Relaxed crystal structures

CoGaSn (F-43m), relaxed in r2SCAN:
{"group": "F-43m", "cell": {"a": 5.877}, "sites": [["Co", "4a", 0, 0, 0], ["Ga", "4c", 0.25, 0.25, 0.25], ["Sn", "4d", 0.75, 0.75, 0.75]]}

ScCoSi (Pnma), relaxed in PBEsol:
{"group": "Pnma", "cell": {"a": 6.382, "b": 3.953, "c": 6.729}, "sites": [["Sc", "4c", 0.0085, 0.25, 0.1931], ["Co", "4c", 0.3487, 0.25, 0.9391], ["Si", "4c", 0.2052, 0.25, 0.6107]]}

LiCo5Al6 (Cmmm), relaxed in r2SCAN:
{"group": "Cmmm", "cell": {"a": 4.074, "b": 12.243, "c": 5.608}, "sites": [["Li", "2a", 0, 0, 0], ["Co", "2d", 0, 0, 0.5], ["Co", "4i", 0, 0.3336, 0], ["Co", "4j", 0, 0.3351, 0.5], ["Al", "4l", 0, 0.5, 0.2544], ["Al", "8n", 0, 0.1699, 0.2535]]}

LiCo5Al6 (P-3m1), relaxed in r2SCAN:
{"group": "P-3m1", "cell": {"a": 4.019, "c": 9.885}, "sites": [["Li", "1a", 0, 0, 0], ["Co", "1b", 0, 0, 0.5], ["Co", "2d", "1/3", "2/3", 0.8274], ["Co", "2d", "1/3", "2/3", 0.336], ["Al", "2d", "1/3", "2/3", 0.0856], ["Al", "2c", 0, 0, 0.2534], ["Al", "2d", "1/3", "2/3", 0.5822]]}

PrCoGe (P4/nmm), relaxed in r2SCAN:
{"group": "P4/nmm", "origin": 2, "cell": {"a": 4.294, "c": 6.671}, "sites": [["Pr", "2c", 0.25, 0.25, 0.3063], ["Co", "2a", 0.75, 0.25, 0], ["Ge", "2c", 0.25, 0.25, 0.8126]]}

PrCoGe (P4/nmm), no spin, relaxed in r2SCAN:
{"group": "P4/nmm", "origin": 2, "cell": {"a": 4.096, "c": 7.137}, "sites": [["Pr", "2c", 0.25, 0.25, 0.3061], ["Co", "2a", 0.75, 0.25, 0], ["Ge", "2c", 0.25, 0.25, 0.8214]]}

Hf2V3Co (R-3m), relaxed in r2SCAN:
{"group": "R-3m", "cell": {"a": 5.096, "c": 12.352}, "sites": [["Hf", "6c", 0, 0, 0.3744], ["V", "9d", 0.5, 0, 0.5], ["Co", "3a", 0, 0, 0]]}

Hf2V3Co (P63/mmc), relaxed in r2SCAN:
{"group": "P6_3/mmc", "cell": {"a": 5.113, "c": 8.19}, "sites": [["Hf", "4f", "1/3", "2/3", 0.059], ["Co", "2a", 0, 0, 0], ["V", "6h", 0.8319, 0.6638, 0.25]]}

Ta2V3Co (R-3m), no spin, relaxed in r2SCAN:
{"group": "R-3m", "cell": {"a": 4.926, "c": 12.233}, "sites": [["Ta", "6c", 0, 0, 0.3727], ["V", "9d", 0.5, 0, 0.5], ["Co", "3a", 0, 0, 0]]}

CoAlSi (F-43m), relaxed in r2SCAN:
{"group": "F-43m", "cell": {"a": 5.454}, "sites": [["Co", "4a", 0, 0, 0], ["Al", "4c", 0.25, 0.25, 0.25], ["Si", "4d", 0.75, 0.75, 0.75]]}

ScCoSi (P-62m), relaxed in PBEsol:
{"group": "P-62m", "cell": {"a": 6.285, "c": 3.703}, "sites": [["Sc", "3g", 0.5761, 0, 0.5], ["Co", "3f", 0.2356, 0, 0], ["Si", "2c", "1/3", "2/3", 0], ["Si", "1b", 0, 0, 0.5]]}

NbCoBe (Imma), relaxed in PBEsol:
{"group": "Imma", "cell": {"a": 4.761, "b": 4.592, "c": 6.379}, "sites": [["Nb", "4e", 0, 0.25, 0.1236], ["Be", "4b", 0, 0, 0.5], ["Co", "4d", 0.25, 0.25, 0.75]]}
